Relaxed structures: C49-TiSi2 on In2AsP(110)

The contact is strained to fit the semiconductor's face, in one or more orientations, and the learned potential PET-MAD chose the terminations. DFT then relaxed each cell, with the semiconductor's middle held.

A periodic cell with two interfaces (As19In34P18Si60Ti36), relaxed in r2SCAN:
167
Lattice="4.2479 6.001 0 -8.4958 6.001 0 5.028 -1.8577 42.7291" pbc="T T T"
In 0 0.047 1.062
In -4.248 6.048 1.062
In 0 6.048 1.062
P -6.372 7.501 1.062
P -2.124 7.501 1.062
P 2.124 7.501 1.062
In -2.124 2.953 3.186
In 2.124 2.953 3.186
As -4.248 4.501 3.186
As 0 4.501 3.186
In -2.124 8.954 3.186
As -4.248 10.502 3.186
In -4.248 6.048 5.309
In 0 6.048 5.309
In 4.248 6.048 5.309
P -6.372 7.501 5.309
P -2.124 7.501 5.309
P 2.124 7.501 5.309
In 2.09 2.915 7.418
As 4.208 4.44 7.383
As -4.229 4.524 7.445
As -0.043 4.467 7.449
In -2.102 8.994 7.365
In -2.159 2.878 7.5
In 3.987 5.797 9.616
In 0.429 5.687 9.745
P 2.117 7.582 9.684
In -3.747 5.565 9.801
In 2.025 1.5 9.876
In -2.064 7.868 9.866
As -2.562 4.159 11.747
As 2.396 5.068 11.762
As -3.312 9.218 11.768
As 0.292 2.229 11.912
P -5.374 6.179 11.859
P -0.545 7.16 11.898
Ti -0.119 4.733 12.626
Ti 4.904 5.706 12.649
Ti 1.994 7.658 12.555
Ti -0.81 9.669 12.649
Ti 2.755 2.619 12.7
Ti -2.936 6.685 12.726
Si -1.175 3.164 14.606
Si 1.317 3.675 14.646
Si 3.805 4.175 14.633
Si -3.988 5.169 14.642
Si 0.968 6.174 14.605
Si 3.437 6.665 14.616
Si -1.871 8.174 14.642
Si 0.607 8.67 14.627
Si 1.687 1.168 14.655
Si -1.52 5.669 14.665
Si -4.335 7.668 14.689
Si -2.207 10.675 14.659
Ti 0.251 2.173 16.65
Ti -2.573 4.16 16.666
Ti 2.38 5.173 16.656
Ti -5.408 6.161 16.689
Ti -0.441 7.169 16.664
Ti -3.28 9.178 16.682
Si 2.734 2.671 17.218
Si -0.096 4.668 17.213
Si 4.857 5.673 17.216
Si -2.924 6.668 17.22
Si 2.03 7.669 17.215
Si -0.802 9.665 17.222
Si 1.319 3.669 18.837
Si -1.508 5.668 18.839
Si 3.444 6.669 18.839
Si -4.344 7.669 18.84
Si 0.614 8.667 18.842
Si -2.22 10.67 18.84
Ti 1.674 1.169 19.422
Ti -1.157 3.168 19.421
Ti 3.8 4.169 19.423
Ti -3.987 5.167 19.424
Ti 0.969 6.17 19.422
Ti -1.864 8.169 19.425
Si 3.091 0.168 21.416
Si 0.26 2.169 21.415
Si 2.737 2.668 21.408
Si 5.216 3.168 21.417
Si -2.57 4.168 21.415
Si -0.095 4.668 21.408
Si 2.384 5.169 21.415
Si 4.86 5.668 21.409
Si -2.925 6.669 21.407
Si -0.447 7.169 21.417
Si 2.032 7.669 21.409
Si -0.801 9.667 21.41
Ti 4.154 1.667 23.401
Ti 1.32 3.669 23.4
Ti 6.279 4.669 23.402
Ti -1.508 5.668 23.401
Ti 3.445 6.669 23.401
Ti 0.616 8.668 23.402
Si 1.675 1.17 23.982
Si -1.155 3.168 23.985
Si 3.8 4.169 23.983
Si -3.984 5.167 23.983
Si 0.968 6.169 23.984
Si -1.862 8.167 23.987
Si 3.092 0.167 25.601
Si 0.258 2.17 25.61
Si 5.217 3.169 25.603
Si -2.566 4.167 25.608
Si 2.382 5.168 25.605
Si -0.445 7.168 25.61
Ti 4.859 5.673 26.15
Ti 2.731 2.669 26.151
Ti -0.09 4.667 26.17
Ti -2.923 6.663 26.152
Ti 2.032 7.67 26.167
Ti -0.792 9.671 26.155
Si -1.858 8.159 28.145
Si 1.673 1.168 28.173
Si 4.151 1.664 28.176
Si -1.151 3.17 28.202
Si 1.32 3.661 28.223
Si 3.791 4.166 28.151
Si 6.279 4.677 28.169
Si -3.975 5.17 28.183
Si -1.502 5.669 28.199
Si 0.968 6.172 28.182
Si 3.446 6.665 28.191
Si 0.624 8.68 28.216
Ti 5.227 3.155 30.093
Ti 3.088 0.171 30.162
Ti 0.25 2.108 30.19
Ti -2.536 4.208 30.203
Ti 2.408 5.189 30.192
Ti -0.461 7.172 30.16
P 4.805 5.578 30.947
P 2.073 7.66 31.043
As -0.876 9.714 31.028
As 2.774 2.601 31.114
P -2.907 6.739 31.053
As -0.075 4.642 31.177
In 5.182 2.972 32.863
In -1.19 6.274 33.013
In 3.643 6.861 33.048
In 0.543 8.569 32.998
In 2.022 1.938 33.636
P 2.882 -0.158 35.177
In 0.893 4.058 35.202
In -3.543 4.202 35.254
P 2.903 5.692 35.252
In 5.071 4.282 35.367
P -1.306 5.446 35.39
In 2.904 1.095 37.42
As 0.78 2.643 37.42
As 5.028 2.643 37.42
In -1.344 7.096 37.42
In 2.904 7.096 37.42
As 0.78 8.644 37.42
P 2.904 -0.357 39.544
In -3.468 4.19 39.544
In 0.78 4.19 39.544
In 5.028 4.19 39.544
P -1.344 5.644 39.544
P 2.904 5.644 39.544
In 2.904 1.095 41.667
As 0.78 2.643 41.667
As 5.028 2.643 41.667
In -1.344 7.096 41.667
In 2.904 7.096 41.667
As 0.78 8.644 41.667

A periodic cell with two interfaces (As19In35P23Si60Ti37), relaxed in r2SCAN:
174
Lattice="4.2479 6.001 0 -8.4958 6.001 0 2.177 2.0864 44.8078" pbc="T T T"
In -4.248 6.048 1.062
In 0 6.048 1.062
In 4.248 6.048 1.062
P -6.372 7.501 1.062
P -2.124 7.501 1.062
P 2.124 7.501 1.062
In -2.124 2.953 3.186
In 2.124 2.953 3.186
As -4.248 4.501 3.186
As 0 4.501 3.186
In -2.124 8.954 3.186
As -4.248 10.502 3.186
In -4.248 6.048 5.309
In 0 6.048 5.309
In 4.248 6.048 5.309
P -6.372 7.501 5.309
P -2.124 7.501 5.309
P 2.124 7.501 5.309
In -2.114 2.941 7.449
In 2.148 2.941 7.441
As -4.243 4.476 7.423
As 0.014 4.474 7.389
In -2.155 8.997 7.39
As -4.268 10.543 7.457
In -0.13 6.101 9.419
In -4.266 6.014 9.542
P -2.214 7.531 9.473
In 4.3 6.058 9.609
P -6.354 7.518 9.563
P 2.101 7.465 9.639
As 0.114 4.661 11.552
In -1.746 2.784 11.844
In -2.105 8.659 11.786
As -4.126 10.47 11.764
In -4.304 4.707 12.002
In -6.213 8.558 11.953
Ti 2.401 5.809 12.328
In -0.734 6.432 13.465
P -0.339 1.418 13.745
P -3.011 3.566 14.024
As -5.902 5.586 13.962
P -3.684 8.427 14.093
P 1.869 4.541 14.221
Ti -4.117 10.938 14.741
Ti -0.578 3.822 14.844
Ti -3.462 5.971 14.826
Ti -6.197 8.037 14.793
Ti -1.24 9.085 14.783
Ti 1.702 7.087 14.879
Si -2.303 7.49 16.742
Si -3.028 12.494 16.748
Si 0.856 2.971 16.833
Si -4.427 4.502 16.79
Si -1.947 5.004 16.776
Si 0.505 5.498 16.756
Si 3.013 5.99 16.816
Si -4.797 6.991 16.816
Si 0.151 7.992 16.78
Si 2.643 8.49 16.821
Si -5.135 9.488 16.781
Si -2.659 9.995 16.794
Ti 1.94 4.493 18.785
Ti -0.901 6.494 18.788
Ti 4.063 7.487 18.817
Ti -3.725 8.492 18.786
Ti 1.225 9.5 18.815
Ti -1.605 11.499 18.797
Si -0.544 3.996 19.408
Si -3.373 5.993 19.404
Si 1.578 6.994 19.401
Si -6.203 7.992 19.408
Si -1.252 8.997 19.404
Si -4.078 10.991 19.409
Si 0.521 5.494 20.947
Si -2.313 7.495 20.942
Si -5.143 9.493 20.947
Si 2.639 8.495 20.952
Si -0.186 10.494 20.952
Si -3.016 12.491 20.955
Ti 0.875 2.991 21.573
Ti -1.958 4.996 21.578
Ti 3 5.994 21.576
Ti -4.788 6.992 21.575
Ti 0.162 7.99 21.574
Ti -2.666 9.993 21.576
Si 1.936 4.493 23.539
Si -0.895 6.492 23.54
Si 4.06 7.493 23.543
Si -3.727 8.493 23.543
Si 1.229 9.494 23.539
Si -1.602 11.493 23.543
Si -0.543 3.992 23.566
Si -3.373 5.993 23.569
Si 1.583 6.994 23.567
Si -6.205 7.993 23.567
Si -1.249 8.992 23.568
Si -4.082 10.993 23.569
Ti 0.52 5.491 25.535
Ti -2.31 7.493 25.537
Ti 2.644 8.495 25.534
Ti -5.146 9.493 25.535
Ti -0.186 10.492 25.538
Ti -3.019 12.495 25.535
Si 0.872 2.995 26.16
Si -1.956 4.993 26.164
Si 2.996 5.993 26.158
Si -4.788 6.99 26.16
Si 0.168 7.992 26.165
Si -2.666 9.994 26.16
Si 1.932 4.495 27.704
Si -0.893 6.492 27.709
Si 4.057 7.493 27.701
Si -3.727 8.492 27.702
Si 1.231 9.495 27.707
Si -1.602 11.491 27.707
Ti -0.542 3.992 28.32
Ti -3.368 5.998 28.32
Ti 1.583 6.995 28.321
Ti -6.206 7.995 28.308
Ti -1.249 8.987 28.31
Ti -4.088 10.991 28.307
Si 0.869 2.989 30.342
Si -1.951 5.003 30.333
Si 0.518 5.499 30.323
Si 2.996 5.988 30.317
Si -4.795 6.987 30.33
Si -2.307 7.501 30.334
Si 0.175 8.004 30.343
Si 2.652 8.498 30.329
Si -5.155 9.471 30.31
Si -2.669 9.981 30.304
Si -0.186 10.493 30.303
Si -3.024 12.495 30.277
Ti 1.914 4.462 32.327
Ti -0.869 6.514 32.337
Ti 4.106 7.476 32.318
Ti -3.723 8.518 32.341
Ti 1.231 9.552 32.324
Ti -1.656 11.464 32.259
P -4.141 10.917 32.982
P -0.545 4.151 33.25
As -3.345 6.002 33.196
As 1.657 7.033 33.177
P -6.241 7.83 33.187
P -1.218 9.082 33.221
In -0.36 10.703 35.163
As -2.138 12.777 35.295
In 4.201 5.149 35.491
As 1.88 6.438 35.521
In -0.624 5.418 35.603
In -1.89 7.735 37.088
P 0.035 3.633 37.399
In 2.185 8.223 37.416
In -6.249 8.287 37.448
P -3.989 9.487 37.392
P 0.002 9.557 37.396
In 0.053 5.039 39.499
As -2.071 6.587 39.499
As 2.177 6.587 39.499
In -4.195 11.04 39.499
In 0.053 11.04 39.499
As -2.071 12.588 39.499
P 0.053 3.587 41.622
In -6.319 8.135 41.622
In -2.071 8.134 41.622
In 2.177 8.134 41.622
P -4.195 9.588 41.622
P 0.053 9.588 41.622
In 0.053 5.039 43.746
As -2.071 6.587 43.746
As 2.177 6.587 43.746
In -4.195 11.04 43.746
In 0.053 11.04 43.746
As -2.071 12.588 43.746
